Relaxed surfaces of Mg2HfTa3N6 (P63/mcm)

Miller indices refer to the conventional cell with roughly a = 5.3 Å, c = 10.5 Å. A slab's termination, or an adsorbate's site, needn't be the most stable one. Unless it was free, the lattice is the bulk crystal's, which may come from another functional.

A (11-20) slab (8 Hf, 16 Mg, 48 N and 24 Ta atoms), relaxed in r2SCAN:
96
Lattice="9.0958 0 0 0 10.5299 0 0 0 26.4652" pbc="T T F"
Ta 0 7.897 7.771
Ta 3.023 7.897 7.818
Ta 6.073 7.897 7.818
N 1.519 6.555 8.4
N 4.548 6.579 8.352
N 7.577 6.555 8.4
N 1.519 9.24 8.4
N 4.548 9.216 8.352
N 7.577 9.24 8.4
Mg 3.056 0.032 9.299
Mg 6.04 0.032 9.299
Mg 3.056 5.233 9.299
Mg 6.04 5.233 9.299
Hf 0 5.269 9.415
Hf 0 10.526 9.415
N 1.504 1.271 10.151
N 4.548 1.268 10.182
N 7.591 1.271 10.151
N 1.504 3.994 10.151
N 4.548 3.997 10.182
N 7.591 3.994 10.151
Ta 1.553 7.897 10.25
Ta 4.548 7.897 10.251
Ta 7.543 7.897 10.25
Ta 0 2.632 11.01
Ta 3.027 2.632 10.964
Ta 6.069 2.632 10.964
N 0 6.56 11.057
N 3.029 6.577 11.084
N 6.067 6.577 11.084
N 0 9.235 11.057
N 3.029 9.218 11.084
N 6.067 9.218 11.084
Mg 1.532 0.012 11.937
Mg 7.564 0.012 11.937
Mg 1.532 5.253 11.937
Hf 4.548 5.267 11.934
Mg 7.564 5.253 11.937
Hf 4.548 10.528 11.934
N 0 1.305 12.747
N 0 3.96 12.747
N 3.033 1.304 12.759
N 6.063 1.304 12.759
N 3.033 3.961 12.759
N 6.063 3.961 12.759
Ta 0 7.897 12.842
Ta 3.018 7.897 12.864
Ta 6.077 7.897 12.864
Ta 1.53 2.632 13.601
Ta 4.548 2.632 13.623
Ta 7.566 2.632 13.601
N 1.515 6.569 13.707
N 4.548 6.57 13.718
N 7.58 6.569 13.707
N 1.515 9.226 13.707
N 4.548 9.225 13.718
N 7.58 9.226 13.707
Hf 0 0.002 14.532
Hf 0 5.263 14.532
Mg 3.016 5.277 14.528
Mg 6.08 5.277 14.528
Mg 3.016 10.518 14.528
Mg 6.08 10.518 14.528
N 1.519 1.312 15.381
N 4.548 1.295 15.408
N 7.577 1.312 15.381
N 1.519 3.953 15.381
N 4.548 3.97 15.408
N 7.577 3.953 15.381
Ta 1.521 7.897 15.502
Ta 4.548 7.897 15.455
Ta 7.575 7.897 15.502
Ta 0 2.632 16.214
Ta 2.995 2.632 16.215
Ta 6.101 2.632 16.215
N 0 6.533 16.284
N 3.044 6.536 16.315
N 6.052 6.536 16.315
N 0 9.262 16.284
N 3.044 9.259 16.315
N 6.052 9.259 16.315
Hf 4.548 0.004 17.051
Hf 4.548 5.261 17.051
Mg 1.492 5.297 17.166
Mg 7.603 5.297 17.166
Mg 1.492 10.498 17.166
Mg 7.603 10.498 17.166
N 0 1.314 18.113
N 3.029 1.29 18.065
N 6.067 1.29 18.065
N 0 3.951 18.113
N 3.029 3.975 18.065
N 6.067 3.975 18.065
Ta 1.525 2.632 18.647
Ta 7.571 2.632 18.647
Ta 4.548 2.632 18.694

A (10-10) slab (6 Hf, 12 Mg, 36 N and 18 Ta atoms), relaxed in r2SCAN:
72
Lattice="5.2515 0 0 0 10.5299 0 0 0 27.2031" pbc="T T F"
Mg 0 0 7.552
N 3.56 1.255 7.613
Ta 2.191 2.632 7.643
N 3.56 4.01 7.613
Mg 0 5.265 7.552
N 1.692 6.52 7.613
Ta 3.061 7.897 7.643
N 1.692 9.275 7.613
N 0.921 1.325 8.966
N 0.921 3.94 8.966
N 4.33 6.59 8.966
N 4.33 9.205 8.966
Hf 2.626 0 9.074
Ta 4.485 2.632 9.097
Hf 2.626 5.265 9.074
Ta 0.766 7.897 9.097
Mg 0 0 10.6
N 3.557 1.301 10.582
Ta 1.791 2.632 10.609
N 3.557 3.964 10.582
Mg 0 5.265 10.6
N 1.695 6.566 10.582
Ta 3.461 7.897 10.609
N 1.695 9.229 10.582
Mg 2.626 0 12.11
N 0.91 1.295 12.08
Ta 4.409 2.632 12.073
N 0.91 3.97 12.08
Mg 2.626 5.265 12.11
N 4.342 6.56 12.08
Ta 0.842 7.897 12.073
N 4.342 9.235 12.08
Hf 0 0 13.602
N 3.52 1.298 13.602
Ta 1.805 2.632 13.602
N 3.52 3.967 13.602
Hf 0 5.265 13.602
N 1.732 6.563 13.602
Ta 3.446 7.897 13.602
N 1.732 9.232 13.602
Mg 2.626 0 15.093
N 0.91 1.295 15.123
Ta 4.409 2.632 15.13
N 0.91 3.97 15.123
Mg 2.626 5.265 15.093
N 4.342 6.56 15.123
Ta 0.842 7.897 15.13
N 4.342 9.235 15.123
Mg 0 0 16.603
N 3.557 1.301 16.621
Ta 1.791 2.632 16.594
N 3.557 3.964 16.621
Mg 0 5.265 16.603
N 1.695 6.566 16.621
Ta 3.461 7.897 16.594
N 1.695 9.229 16.621
Hf 2.626 0 18.129
Ta 4.485 2.632 18.106
Hf 2.626 5.265 18.129
Ta 0.766 7.897 18.106
N 0.921 1.325 18.237
N 0.921 3.94 18.237
N 4.33 6.59 18.237
N 4.33 9.205 18.237
N 3.56 1.255 19.591
Ta 2.191 2.632 19.56
N 3.56 4.01 19.591
N 1.692 6.52 19.591
Ta 3.061 7.897 19.56
N 1.692 9.275 19.591
Mg 0 0 19.651
Mg 0 5.265 19.651

A (11-22) slab (10 Hf, 20 Mg, 60 N and 30 Ta atoms), relaxed in r2SCAN:
120
Lattice="9.0958 0 0 0 11.7668 0 0 0 27.1289" pbc="T T F"
N 2.94 7.164 7.686
N 6.156 7.164 7.686
N 4.548 10.227 8.065
N 4.548 4.034 8.542
Hf 4.548 8.215 8.533
N 1.495 3.955 8.598
N 7.601 3.955 8.598
Ta 3.03 5.495 8.618
Ta 6.066 5.495 8.618
Ta 0 5.344 8.689
Mg 3.07 2.386 8.827
Mg 6.026 2.386 8.827
Mg 1.559 8.339 8.762
Mg 7.537 8.339 8.762
Hf 0 2.277 8.927
N 1.499 0.804 9.002
N 7.597 0.804 9.002
N 4.548 0.906 9.132
Ta 3.095 11.014 9.249
Ta 6.001 11.014 9.249
Ta 0 11.05 9.353
N 1.462 6.287 9.864
N 4.548 6.303 9.873
N 7.634 6.287 9.864
N 0 9.029 10.215
N 3.061 9.061 10.171
N 6.035 9.061 10.171
Ta 1.554 4.301 10.89
Ta 4.548 4.317 10.866
Ta 7.542 4.301 10.89
N 0 2.712 10.977
N 3.024 2.751 11.024
N 6.072 2.751 11.024
Mg 1.547 1.189 11.221
Hf 4.548 1.222 11.231
Mg 7.549 1.189 11.221
Mg 3.055 7.129 11.197
Mg 6.041 7.129 11.197
Hf 0 7.161 11.255
N 0 11.406 11.381
N 3.027 11.418 11.391
N 6.069 11.418 11.391
Ta 1.561 9.83 11.546
Ta 7.535 9.83 11.546
Ta 4.548 9.807 11.604
N 0 5.121 12.209
N 3.022 5.135 12.217
N 6.074 5.135 12.217
N 1.526 7.858 12.572
N 4.548 7.855 12.551
N 7.57 7.858 12.572
Ta 3.011 3.145 13.207
Ta 6.085 3.145 13.207
Ta 0 3.155 13.158
N 1.513 1.573 13.38
N 4.548 1.568 13.404
N 7.583 1.573 13.38
Hf 0 0.024 13.564
Mg 3.038 0.024 13.564
Mg 6.057 0.024 13.564
Mg 1.517 5.908 13.564
Hf 4.548 5.908 13.564
Mg 7.578 5.908 13.564
N 1.513 10.242 13.749
N 4.548 10.247 13.725
N 7.583 10.242 13.749
Ta 3.011 8.67 13.922
Ta 6.085 8.67 13.922
Ta 0 8.66 13.971
N 1.526 3.957 14.557
N 4.548 3.96 14.577
N 7.57 3.957 14.557
N 0 6.694 14.92
N 3.022 6.68 14.911
N 6.074 6.68 14.911
Ta 4.548 2.008 15.525
Ta 1.561 1.985 15.583
Ta 7.535 1.985 15.583
N 0 0.409 15.748
N 3.027 0.397 15.738
N 6.069 0.397 15.738
Hf 0 4.654 15.874
Mg 3.055 4.686 15.932
Mg 6.041 4.686 15.932
Mg 1.547 10.626 15.907
Hf 4.548 10.593 15.898
Mg 7.549 10.626 15.907
N 3.024 9.064 16.105
N 6.072 9.064 16.105
Ta 1.554 7.514 16.239
Ta 7.542 7.514 16.239
N 0 9.103 16.152
Ta 4.548 7.498 16.263
N 0 2.786 16.914
N 3.061 2.754 16.957
N 6.035 2.754 16.957
N 1.462 5.529 17.265
N 4.548 5.512 17.256
N 7.634 5.529 17.265
Ta 0 0.765 17.776
Ta 3.095 0.801 17.879
Ta 6.001 0.801 17.879
N 4.548 10.909 17.997
N 1.499 11.011 18.127
N 7.597 11.011 18.127
Hf 0 9.538 18.202
Mg 3.07 9.429 18.302
Mg 6.026 9.429 18.302
Mg 1.559 3.476 18.366
Mg 7.537 3.476 18.366
Ta 0 6.471 18.44
Ta 3.03 6.32 18.511
Ta 6.066 6.32 18.511
N 1.495 7.86 18.531
N 7.601 7.86 18.531
Hf 4.548 3.6 18.596
N 4.548 7.781 18.587
N 4.548 1.589 19.064
N 2.94 4.651 19.443
N 6.156 4.651 19.443

A (0001) slab (4 Hf, 8 Mg, 24 N and 12 Ta atoms), relaxed in r2SCAN:
48
Lattice="5.2515 0 0 0 9.0958 0 0 0 25.5299" pbc="T T F"
Mg 2.675 1.455 7.682
Mg 2.675 7.641 7.682
Hf 2.669 4.548 7.788
N 1.799 0 8.834
N 1.788 3.028 8.773
N 1.788 6.068 8.773
N 4.313 1.514 8.927
N 4.332 4.548 8.855
N 4.313 7.582 8.927
Ta 3.52 0 10.129
Ta 0.833 1.525 10.055
Ta 0.787 4.548 10.091
Ta 0.833 7.571 10.055
Ta 3.549 3 10.157
Ta 3.549 6.096 10.157
N 1.75 0 11.443
N 1.741 3.033 11.429
N 1.741 6.062 11.429
N 4.393 1.521 11.492
N 4.373 4.548 11.477
N 4.393 7.575 11.492
Mg 2.616 1.517 12.749
Mg 2.616 7.579 12.749
Hf 0.031 0 12.78
Mg 0.01 3.031 12.781
Hf 2.595 4.548 12.75
Mg 0.01 6.065 12.781
N 3.484 3.027 14.038
N 3.484 6.069 14.038
N 3.505 0 14.053
N 0.884 1.515 14.101
N 0.876 4.548 14.086
N 0.884 7.581 14.101
Ta 1.838 0 15.439
Ta 4.328 1.548 15.373
Ta 4.357 4.548 15.401
Ta 4.328 7.548 15.373
Ta 1.792 3.023 15.475
Ta 1.792 6.073 15.475
N 3.564 3.034 16.603
N 3.564 6.062 16.603
N 3.545 0 16.675
N 0.826 4.548 16.696
N 0.837 1.52 16.756
N 0.837 7.575 16.756
Hf 5.209 0 17.741
Mg 5.202 3.093 17.848
Mg 5.202 6.003 17.848
